Relaxed structures: Fd-3m YNi2(111) on P63/mmc Ru(0001)

4 cells of YNi2(111) on 13 of Ru(0001), with [01-1] along [7-5-20]; the film is strained by −3.1% and −3.1% in the plane and +2.5% along its normal. The learned potential PET-MAD placed the film on the substrate, for up to three pairs of terminations. DFT then relaxed up to 6 Å on each side of the interface, with the rest of the substrate held and the rest of the film rigid, and the same atoms of each slab alone.

The interface (48 Ni, 78 Ru and 24 Y atoms), relaxed in r2SCAN+rVV10:
150
Lattice="-2.6992 9.3502 0 -6.7479 -7.0126 0 0 0 38.4" pbc="T T F"
Ru -6.747 -5.455 6.916
Ru -5.397 -3.118 6.916
Ru -6.747 -0.78 6.916
Ru -4.048 -0.78 6.916
Ru -1.349 -0.78 6.916
Ru -8.097 1.557 6.916
Ru -5.397 1.557 6.916
Ru -2.698 1.557 6.916
Ru -6.747 3.895 6.916
Ru -4.048 3.895 6.916
Ru -1.349 3.895 6.916
Ru -5.397 6.232 6.916
Ru -2.698 6.232 6.916
Ru -6.748 -3.896 8.968
Ru -4.049 -3.896 8.968
Ru -8.097 -1.558 8.968
Ru -5.398 -1.558 8.968
Ru -2.699 -1.558 8.968
Ru -6.748 0.78 8.968
Ru -4.049 0.78 8.968
Ru -1.349 0.78 8.968
Ru -8.097 3.117 8.968
Ru -5.398 3.117 8.968
Ru -2.699 3.117 8.968
Ru -4.049 5.455 8.968
Ru -2.699 7.792 8.968
Ru -6.749 -5.455 11.12
Ru -5.399 -3.118 11.12
Ru -6.749 -0.78 11.12
Ru -4.049 -0.78 11.12
Ru -1.35 -0.78 11.12
Ru -8.098 1.557 11.12
Ru -5.399 1.557 11.12
Ru -2.7 1.557 11.12
Ru -6.749 3.895 11.12
Ru -4.049 3.895 11.12
Ru -1.35 3.895 11.12
Ru -5.399 6.232 11.12
Ru -2.7 6.232 11.12
Ru -6.752 -3.881 13.275
Ru -4.05 -3.888 13.262
Ru -5.403 -1.551 13.278
Ru -2.693 -1.553 13.273
Ru -8.1 -1.55 13.272
Ru -6.749 0.785 13.272
Ru -4.046 0.791 13.273
Ru -1.358 0.789 13.274
Ru -8.095 3.126 13.277
Ru -5.407 3.121 13.272
Ru -2.698 3.121 13.271
Ru -4.054 5.466 13.279
Ru -2.701 7.802 13.272
Ru -6.76 -5.444 15.358
Ru -5.393 -3.127 15.399
Ru -6.763 -0.781 15.393
Ru -4.035 -0.78 15.358
Ru -1.343 -0.777 15.379
Ru -8.094 1.547 15.393
Ru -5.398 1.544 15.374
Ru -2.699 1.556 15.419
Ru -6.747 3.902 15.399
Ru -4.057 3.876 15.36
Ru -1.36 3.902 15.376
Ru -5.407 6.228 15.397
Ru -2.694 6.242 15.392
Ru -6.776 -3.901 17.443
Ru -5.321 -1.535 17.422
Ru -2.692 -1.537 17.444
Ru -5.38 3.091 17.447
Ru -8.161 3.171 17.42
Ru -4.065 5.376 17.42
Ru -4.036 -3.898 17.506
Ru -8.117 -1.524 17.499
Ru -6.762 0.743 17.492
Ru -4.072 0.729 17.469
Ru -1.289 0.779 17.478
Ru -2.724 3.165 17.474
Ru -2.647 7.79 17.497
Ni -6.662 -5.013 19.618
Ni -3.705 -1.084 19.622
Ni -4.485 3.748 19.622
Ni -8.1 -0.01 19.662
Y -6.3 -2.169 19.885
Y -2.707 1.552 19.908
Y -7.13 2.631 19.881
Y -4.124 6.535 19.882
Ni -5.37 -4.362 21.605
Ni -3.791 -2.526 21.605
Ni -6.744 0.394 21.641
Ni -5.694 4.542 21.601
Ni -1.685 5.633 21.639
Ni -2.373 7.984 21.642
Ni -2.096 -0.759 21.657
Ni -4.454 -0.159 21.667
Ni -0.347 0.895 21.667
Ni -5.013 2.189 21.657
Ni -0.999 3.236 21.658
Ni -3.312 3.928 21.667
Y -6.078 -1.955 23.071
Y -2.702 1.559 23.112
Y -7.418 2.728 23.069
Y -4.055 6.238 23.069
Ni -4.051 -3.899 23.702
Ni -0.692 -0.411 23.733
Ni -5.41 0.8 23.732
Ni -2.002 4.28 23.731
Y -6.736 -4.691 24.24
Y -3.395 -1.178 24.24
Y -8.101 -0.005 24.237
Y -4.723 3.522 24.241
Ni -5.063 -2.925 25.803
Ni -7.424 -2.34 25.803
Ni -5.739 -0.587 25.802
Ni -1.689 0.581 25.803
Ni -4.05 1.167 25.803
Ni -6.412 1.75 25.803
Ni -8.774 2.335 25.803
Ni -2.365 2.92 25.802
Ni -7.088 4.088 25.802
Ni -3.038 5.257 25.803
Ni -5.4 5.842 25.803
Ni -3.714 7.595 25.802
Y -6.75 -4.678 27.331
Y -3.376 -1.171 27.331
Y -8.099 -0.003 27.331
Y -4.725 3.504 27.331
Ni -6.075 -1.95 27.874
Ni -2.702 1.557 27.874
Ni -7.425 2.726 27.874
Ni -4.051 6.232 27.874
Y -4.05 -3.897 28.449
Y -0.676 -0.391 28.449
Y -5.4 0.778 28.449
Y -2.026 4.284 28.449
Ni -5.735 -5.652 29.966
Ni -6.412 -3.316 29.968
Ni -2.361 -2.146 29.966
Ni -4.726 -1.56 29.967
Ni -7.085 -0.977 29.966
Ni -3.039 0.191 29.968
Ni -7.762 1.359 29.968
Ni -1.352 1.947 29.967
Ni -3.711 2.529 29.966
Ni -6.076 3.116 29.967
Ni -4.388 4.866 29.968
Ni -2.702 6.622 29.967
Y -4.048 -3.887 31.524
Y -0.674 -0.38 31.524
Y -5.398 0.789 31.524
Y -2.024 4.295 31.524

The strained slab of Fd-3m YNi2(111) alone (48 Ni and 24 Y atoms), relaxed in r2SCAN+rVV10:
72
Lattice="-2.6992 9.3502 0 -6.7479 -7.0126 0 0 0 25.6" pbc="T T F"
Ni -6.753 -4.686 6.924
Ni -3.379 -1.179 6.924
Ni -8.102 -0.011 6.924
Ni -4.728 3.496 6.924
Y -6.079 -1.964 6.967
Y -2.705 1.543 6.967
Y -7.429 2.711 6.967
Y -4.055 6.218 6.967
Ni -5.395 -4.292 8.789
Ni -3.719 -2.552 8.789
Ni -2.021 -0.785 8.789
Ni -4.397 -0.198 8.788
Ni -6.745 0.383 8.789
Ni -0.345 0.955 8.789
Ni -5.068 2.123 8.789
Ni -1.023 3.309 8.788
Ni -3.371 3.89 8.789
Ni -5.747 4.477 8.788
Ni -1.694 5.63 8.789
Ni -2.373 7.984 8.788
Y -6.078 -1.957 10.226
Y -2.704 1.549 10.226
Y -7.428 2.718 10.226
Y -4.054 6.224 10.226
Ni -4.054 -3.91 10.86
Ni -0.681 -0.403 10.86
Ni -5.404 0.765 10.86
Ni -2.03 4.272 10.86
Y -6.754 -4.689 11.392
Y -3.38 -1.182 11.392
Y -8.104 -0.013 11.392
Y -4.73 3.493 11.392
Ni -5.065 -2.933 12.942
Ni -7.427 -2.348 12.942
Ni -5.742 -0.595 12.941
Ni -1.691 0.573 12.942
Ni -4.053 1.158 12.942
Ni -6.415 1.742 12.942
Ni -8.777 2.327 12.942
Ni -2.368 2.911 12.941
Ni -7.091 4.08 12.941
Ni -3.041 5.248 12.942
Ni -5.403 5.833 12.942
Ni -3.717 7.586 12.941
Y -6.753 -4.686 14.47
Y -3.379 -1.18 14.47
Y -8.102 -0.011 14.47
Y -4.728 3.495 14.47
Ni -6.078 -1.958 15.013
Ni -2.704 1.548 15.013
Ni -7.428 2.717 15.013
Ni -4.054 6.223 15.013
Y -4.053 -3.906 15.588
Y -0.679 -0.399 15.588
Y -5.403 0.769 15.588
Y -2.029 4.276 15.588
Ni -5.738 -5.661 17.105
Ni -6.415 -3.324 17.107
Ni -2.364 -2.154 17.105
Ni -4.729 -1.568 17.106
Ni -7.087 -0.986 17.105
Ni -3.041 0.182 17.107
Ni -7.765 1.351 17.107
Ni -1.355 1.938 17.106
Ni -3.713 2.521 17.105
Ni -6.078 3.107 17.106
Ni -4.391 4.857 17.107
Ni -2.704 6.613 17.106
Y -4.051 -3.895 18.663
Y -0.677 -0.389 18.663
Y -5.401 0.78 18.663
Y -2.027 4.286 18.663

The interface (48 Ni, 78 Ru and 24 Y atoms), relaxed in r2SCAN+rVV10:
150
Lattice="-2.6992 9.3502 0 -6.7479 -7.0126 0 0 0 38.4" pbc="T T F"
Ru -6.747 -5.455 7.517
Ru -5.397 -3.118 7.517
Ru -6.747 -0.78 7.517
Ru -4.048 -0.78 7.517
Ru -1.349 -0.78 7.517
Ru -8.097 1.557 7.517
Ru -5.397 1.557 7.517
Ru -2.698 1.557 7.517
Ru -6.747 3.895 7.517
Ru -4.048 3.895 7.517
Ru -1.349 3.895 7.517
Ru -5.397 6.232 7.517
Ru -2.698 6.232 7.517
Ru -6.748 -3.896 9.569
Ru -4.049 -3.896 9.569
Ru -8.097 -1.558 9.569
Ru -5.398 -1.558 9.569
Ru -2.699 -1.558 9.569
Ru -6.748 0.78 9.569
Ru -4.049 0.78 9.569
Ru -1.349 0.78 9.569
Ru -8.097 3.117 9.569
Ru -5.398 3.117 9.569
Ru -2.699 3.117 9.569
Ru -4.049 5.455 9.569
Ru -2.699 7.792 9.569
Ru -6.749 -5.455 11.721
Ru -5.399 -3.118 11.721
Ru -6.749 -0.78 11.721
Ru -4.049 -0.78 11.721
Ru -1.35 -0.78 11.721
Ru -8.098 1.557 11.721
Ru -5.399 1.557 11.721
Ru -2.7 1.557 11.721
Ru -6.749 3.895 11.721
Ru -4.049 3.895 11.721
Ru -1.35 3.895 11.721
Ru -5.399 6.232 11.721
Ru -2.7 6.232 11.721
Ru -6.735 -3.888 13.876
Ru -4.07 -3.889 13.863
Ru -5.41 -1.552 13.862
Ru -2.698 -1.55 13.884
Ru -8.104 -1.542 13.875
Ru -6.74 0.787 13.88
Ru -4.035 0.806 13.864
Ru -1.347 0.799 13.861
Ru -8.098 3.122 13.882
Ru -5.401 3.128 13.882
Ru -2.703 3.117 13.88
Ru -4.038 5.454 13.862
Ru -2.688 7.783 13.864
Ru -1.296 -0.756 15.943
Ru -4.095 -0.748 15.944
Ru -1.346 3.897 15.935
Ru -5.407 6.171 15.949
Ru -6.754 -5.457 16.004
Ru -5.388 -3.095 16.008
Ru -6.749 -0.789 16.004
Ru -8.109 1.526 15.985
Ru -2.679 1.534 16.007
Ru -5.366 1.561 15.983
Ru -6.762 3.918 15.984
Ru -4.049 3.898 16.008
Ru -2.722 6.226 16.003
Ru -2.696 -1.562 17.84
Ru -6.658 0.837 18.042
Ru -8.075 3.009 18.046
Ru -5.497 3.147 18.049
Ru -4.057 -3.862 18.147
Ru -6.781 -3.795 18.056
Ru -8.172 -1.634 18.056
Ru -5.354 -1.503 18.137
Ru -1.306 0.723 18.143
Ru -4.011 0.775 18.143
Ru -2.587 3.089 18.052
Ru -4.108 5.46 18.132
Ru -2.725 7.761 18.15
Y -6.056 -5.066 20.283
Y -2.704 -1.539 20.288
Y -7.416 -0.359 20.288
Y -4.064 3.139 20.285
Ni -1.353 3.909 20.39
Ni -4.795 0.35 20.513
Ni -5.982 5.059 20.52
Ni -2.717 8.676 20.507
Y -5.419 -2.386 21.091
Y -2.067 1.236 21.082
Y -6.746 2.355 21.106
Y -3.305 5.886 21.092
Ni -6.425 -6.413 22.72
Ni -4.692 -4.663 22.722
Ni -7.103 -4.065 22.704
Ni -3.023 -2.934 22.702
Ni -7.769 -1.762 22.699
Ni -1.343 -1.129 22.704
Ni -3.749 -0.575 22.701
Ni -6.077 0.004 22.725
Ni -8.456 0.63 22.723
Ni -4.409 1.737 22.717
Ni -2.685 3.524 22.704
Ni -5.056 4.113 22.729
Y -5.401 -2.333 24.226
Y -2.037 1.182 24.218
Y -6.753 2.35 24.239
Y -3.372 5.864 24.228
Ni -6.074 -5.043 24.79
Ni -2.703 -1.544 24.784
Ni -7.434 -0.378 24.792
Ni -4.048 3.123 24.792
Y -4.731 0.394 25.372
Y -1.355 3.907 25.372
Y -6.067 5.077 25.374
Y -2.708 8.595 25.372
Ni -5.741 -3.697 26.893
Ni -4.047 -1.934 26.893
Ni -6.42 -1.346 26.892
Ni -2.367 -0.191 26.893
Ni -7.091 0.978 26.893
Ni -0.673 1.573 26.893
Ni -3.046 2.16 26.892
Ni -5.397 2.741 26.893
Ni -7.769 3.329 26.892
Ni -3.717 4.484 26.893
Ni -2.023 6.248 26.893
Ni -4.395 6.835 26.892
Y -4.726 0.401 28.449
Y -1.353 3.907 28.449
Y -6.076 5.076 28.449
Y -2.702 8.582 28.449
Ni -5.402 -2.326 28.927
Ni -2.028 1.181 28.927
Ni -6.752 2.349 28.927
Ni -3.378 5.856 28.927
Y -6.076 -5.053 29.79
Y -2.702 -1.547 29.79
Y -7.426 -0.378 29.79
Y -4.052 3.128 29.79
Ni -4.388 -3.303 30.934
Ni -6.755 -2.718 30.933
Ni -5.064 -0.96 30.934
Ni -1.014 0.203 30.934
Ni -3.381 0.788 30.933
Ni -5.737 1.372 30.934
Ni -8.104 1.957 30.933
Ni -1.69 2.546 30.934
Ni -6.414 3.715 30.934
Ni -2.364 4.878 30.934
Ni -4.731 5.463 30.933
Ni -3.04 7.221 30.934

The strained slab of Fd-3m YNi2(111) alone (48 Ni and 24 Y atoms), relaxed in r2SCAN+rVV10:
72
Lattice="-2.6992 9.3502 0 -6.7479 -7.0126 0 0 0 25.6" pbc="T T F"
Y -6.077 -5.039 7.147
Y -2.705 -1.536 7.149
Y -7.42 -0.372 7.151
Y -4.055 3.135 7.158
Ni -4.727 0.412 8.072
Ni -1.35 3.919 8.072
Ni -6.077 5.088 8.071
Ni -2.703 8.595 8.07
Y -5.398 -2.313 8.62
Y -2.023 1.195 8.616
Y -6.756 2.364 8.616
Y -3.375 5.873 8.613
Ni -6.411 -6.391 10.097
Ni -4.747 -4.662 10.099
Ni -7.075 -4.085 10.099
Ni -3.036 -2.885 10.096
Ni -7.76 -1.716 10.095
Ni -1.373 -1.155 10.098
Ni -3.701 -0.578 10.099
Ni -6.097 0.014 10.098
Ni -8.425 0.59 10.098
Ni -4.387 1.79 10.094
Ni -2.723 3.521 10.096
Ni -5.051 4.096 10.096
Y -5.404 -2.319 11.676
Y -2.03 1.188 11.674
Y -6.753 2.356 11.673
Y -3.379 5.862 11.671
Ni -6.078 -5.046 12.233
Ni -2.704 -1.54 12.232
Ni -7.428 -0.371 12.232
Ni -4.054 3.136 12.231
Y -4.728 0.41 12.752
Y -1.355 3.916 12.752
Y -6.077 5.085 12.752
Y -2.704 8.591 12.752
Ni -5.742 -3.69 14.314
Ni -4.048 -1.926 14.314
Ni -6.42 -1.339 14.313
Ni -2.368 -0.183 14.314
Ni -7.092 0.985 14.314
Ni -0.674 1.58 14.314
Ni -3.046 2.167 14.313
Ni -5.398 2.749 14.314
Ni -7.77 3.336 14.313
Ni -3.718 4.492 14.314
Ni -2.024 6.255 14.314
Ni -4.396 6.842 14.313
Y -4.728 0.408 15.87
Y -1.353 3.915 15.87
Y -6.077 5.083 15.87
Y -2.703 8.59 15.87
Ni -5.403 -2.318 16.348
Ni -2.029 1.188 16.348
Ni -6.753 2.357 16.348
Ni -3.379 5.863 16.348
Y -6.077 -5.046 17.211
Y -2.703 -1.54 17.211
Y -7.427 -0.371 17.211
Y -4.053 3.136 17.211
Ni -4.389 -3.296 18.355
Ni -6.756 -2.711 18.354
Ni -5.065 -0.953 18.355
Ni -1.015 0.21 18.355
Ni -3.382 0.795 18.354
Ni -5.738 1.379 18.355
Ni -8.105 1.964 18.354
Ni -1.691 2.554 18.355
Ni -6.415 3.722 18.355
Ni -2.365 4.886 18.355
Ni -4.731 5.471 18.354
Ni -3.041 7.229 18.355

The interface (48 Ni, 78 Ru and 24 Y atoms), relaxed in r2SCAN+rVV10:
150
Lattice="-2.6992 9.3502 0 -6.7479 -7.0126 0 0 0 38.4" pbc="T T F"
Ru -6.747 -5.455 6.809
Ru -5.397 -3.118 6.809
Ru -6.747 -0.78 6.809
Ru -4.048 -0.78 6.809
Ru -1.349 -0.78 6.809
Ru -8.097 1.557 6.809
Ru -5.397 1.557 6.809
Ru -2.698 1.557 6.809
Ru -6.747 3.895 6.809
Ru -4.048 3.895 6.809
Ru -1.349 3.895 6.809
Ru -5.397 6.232 6.809
Ru -2.698 6.232 6.809
Ru -6.748 -3.896 8.861
Ru -4.049 -3.896 8.861
Ru -8.097 -1.558 8.861
Ru -5.398 -1.558 8.861
Ru -2.699 -1.558 8.861
Ru -6.748 0.78 8.861
Ru -4.049 0.78 8.861
Ru -1.349 0.78 8.861
Ru -8.097 3.117 8.861
Ru -5.398 3.117 8.861
Ru -2.699 3.117 8.861
Ru -4.049 5.455 8.861
Ru -2.699 7.792 8.861
Ru -6.749 -5.455 11.013
Ru -5.399 -3.118 11.013
Ru -6.749 -0.78 11.013
Ru -4.049 -0.78 11.013
Ru -1.35 -0.78 11.013
Ru -8.098 1.557 11.013
Ru -5.399 1.557 11.013
Ru -2.7 1.557 11.013
Ru -6.749 3.895 11.013
Ru -4.049 3.895 11.013
Ru -1.35 3.895 11.013
Ru -5.399 6.232 11.013
Ru -2.7 6.232 11.013
Ru -6.752 -3.885 13.167
Ru -4.049 -3.884 13.163
Ru -8.104 -1.544 13.162
Ru -5.406 -1.549 13.178
Ru -2.695 -1.545 13.168
Ru -6.743 0.791 13.164
Ru -4.058 0.797 13.166
Ru -1.355 0.789 13.165
Ru -8.102 3.133 13.173
Ru -5.408 3.125 13.169
Ru -2.697 3.127 13.174
Ru -4.054 5.471 13.171
Ru -2.707 7.8 13.169
Ru -6.765 -5.44 15.28
Ru -5.406 -3.144 15.276
Ru -6.769 -0.771 15.298
Ru -4.038 -0.769 15.252
Ru -1.348 -0.779 15.294
Ru -8.095 1.543 15.254
Ru -2.699 1.541 15.297
Ru -5.4 1.556 15.29
Ru -6.74 3.902 15.303
Ru -4.067 3.898 15.251
Ru -1.328 3.902 15.284
Ru -5.403 6.236 15.292
Ru -2.696 6.228 15.29
Ru -5.366 -1.574 17.286
Ru -8.133 3.098 17.305
Ru -2.705 3.155 17.292
Ru -2.66 7.806 17.346
Ru -6.748 -3.9 17.4
Ru -4.045 -3.863 17.392
Ru -8.114 -1.567 17.401
Ru -2.735 -1.538 17.362
Ru -6.745 0.812 17.381
Ru -4.071 0.765 17.38
Ru -1.315 0.764 17.394
Ru -5.36 3.1 17.378
Ru -4.045 5.42 17.352
Y -5.951 -1.063 19.817
Y -2.646 2.262 19.804
Y -7.164 3.543 19.798
Y -3.958 7.078 19.8
Ni -6.94 -5.235 21.577
Ni -5.258 -3.465 21.589
Ni -7.633 -2.895 21.578
Ni -3.58 -1.724 21.62
Ni -8.304 -0.557 21.597
Ni -1.878 0.029 21.617
Ni -4.255 0.614 21.625
Ni -6.606 1.206 21.618
Ni -8.97 1.791 21.607
Ni -4.92 2.947 21.619
Ni -3.231 4.707 21.6
Ni -5.6 5.3 21.608
Y -5.946 -1.147 23.014
Y -2.55 2.371 23.005
Y -7.29 3.541 23.004
Y -3.905 7.041 23.012
Ni -6.61 -3.865 23.622
Ni -3.233 -0.36 23.648
Ni -7.961 0.81 23.638
Ni -4.58 4.322 23.638
Y -3.91 -3.084 24.205
Y -0.533 0.422 24.205
Y -5.258 1.593 24.204
Y -1.887 5.094 24.206
Ni -5.596 -4.839 25.734
Ni -6.272 -2.502 25.734
Ni -2.222 -1.333 25.734
Ni -4.585 -0.747 25.733
Ni -6.946 -0.164 25.734
Ni -2.898 1.004 25.734
Ni -7.621 2.173 25.734
Ni -1.211 2.759 25.733
Ni -3.572 3.342 25.734
Ni -5.934 3.928 25.733
Ni -4.247 5.679 25.734
Ni -2.56 7.434 25.733
Y -3.91 -3.086 27.288
Y -0.536 0.42 27.288
Y -5.26 1.589 27.288
Y -1.886 5.095 27.288
Ni -5.934 -1.137 27.789
Ni -2.56 2.37 27.789
Ni -7.284 3.538 27.789
Ni -3.91 7.045 27.789
Y -6.609 -3.865 28.433
Y -3.235 -0.358 28.433
Y -7.959 0.81 28.433
Y -4.585 4.317 28.433
Ni -4.933 -2.102 29.872
Ni -7.271 -1.522 29.87
Ni -5.601 0.212 29.873
Ni -1.559 1.405 29.872
Ni -3.897 1.984 29.87
Ni -6.283 2.573 29.872
Ni -8.621 3.153 29.87
Ni -2.227 3.718 29.873
Ni -6.95 4.887 29.873
Ni -2.909 6.08 29.872
Ni -5.247 6.659 29.87
Ni -3.576 8.393 29.873
Y -6.608 -3.865 31.691
Ni -3.905 -3.082 31.735
Y -3.234 -0.359 31.691
Ni -0.531 0.425 31.735
Y -7.958 0.81 31.691
Ni -5.254 1.593 31.735
Y -4.584 4.316 31.691
Ni -1.88 5.1 31.735

The strained slab of Fd-3m YNi2(111) alone (48 Ni and 24 Y atoms), relaxed in r2SCAN+rVV10:
72
Lattice="-2.6992 9.3502 0 -6.7479 -7.0126 0 0 0 25.6" pbc="T T F"
Y -5.926 -1.122 6.924
Y -2.574 2.373 6.927
Y -7.248 3.527 6.926
Y -3.909 7.008 6.924
Ni -6.945 -5.249 8.498
Ni -5.247 -3.484 8.49
Ni -7.62 -2.895 8.49
Ni -3.572 -1.744 8.49
Ni -8.292 -0.574 8.49
Ni -1.873 0.021 8.481
Ni -4.249 0.609 8.495
Ni -6.595 1.192 8.495
Ni -8.971 1.779 8.481
Ni -4.917 2.93 8.504
Ni -3.222 4.695 8.488
Ni -5.598 5.281 8.486
Y -5.929 -1.15 9.997
Y -2.548 2.363 9.999
Y -7.283 3.534 9.998
Y -3.904 7.038 9.998
Ni -6.602 -3.868 10.551
Ni -3.225 -0.364 10.553
Ni -7.955 0.807 10.553
Ni -4.577 4.316 10.557
Y -3.903 -3.09 11.134
Y -0.529 0.417 11.134
Y -5.252 1.586 11.129
Y -1.879 5.093 11.135
Ni -5.59 -4.844 12.665
Ni -6.266 -2.507 12.665
Ni -2.216 -1.338 12.665
Ni -4.579 -0.752 12.664
Ni -6.94 -0.169 12.665
Ni -2.892 0.999 12.665
Ni -7.615 2.168 12.665
Ni -1.205 2.754 12.664
Ni -3.566 3.337 12.665
Ni -5.928 3.923 12.664
Ni -4.241 5.674 12.665
Ni -2.554 7.429 12.664
Y -3.904 -3.091 14.219
Y -0.53 0.415 14.219
Y -5.254 1.584 14.219
Y -1.88 5.09 14.219
Ni -5.928 -1.142 14.72
Ni -2.554 2.364 14.72
Ni -7.278 3.533 14.72
Ni -3.904 7.04 14.72
Y -6.603 -3.87 15.364
Y -3.229 -0.363 15.364
Y -7.953 0.805 15.364
Y -4.579 4.312 15.364
Ni -4.927 -2.107 16.803
Ni -7.265 -1.528 16.801
Ni -5.595 0.207 16.804
Ni -1.553 1.399 16.803
Ni -3.891 1.979 16.801
Ni -6.277 2.568 16.803
Ni -8.615 3.148 16.801
Ni -2.221 3.713 16.804
Ni -6.944 4.882 16.804
Ni -2.903 6.074 16.803
Ni -5.241 6.654 16.801
Ni -3.57 8.388 16.804
Y -6.602 -3.87 18.622
Y -3.228 -0.364 18.622
Y -7.952 0.805 18.622
Y -4.578 4.311 18.622
Ni -3.899 -3.087 18.666
Ni -0.525 0.419 18.666
Ni -5.248 1.588 18.666
Ni -1.874 5.095 18.666
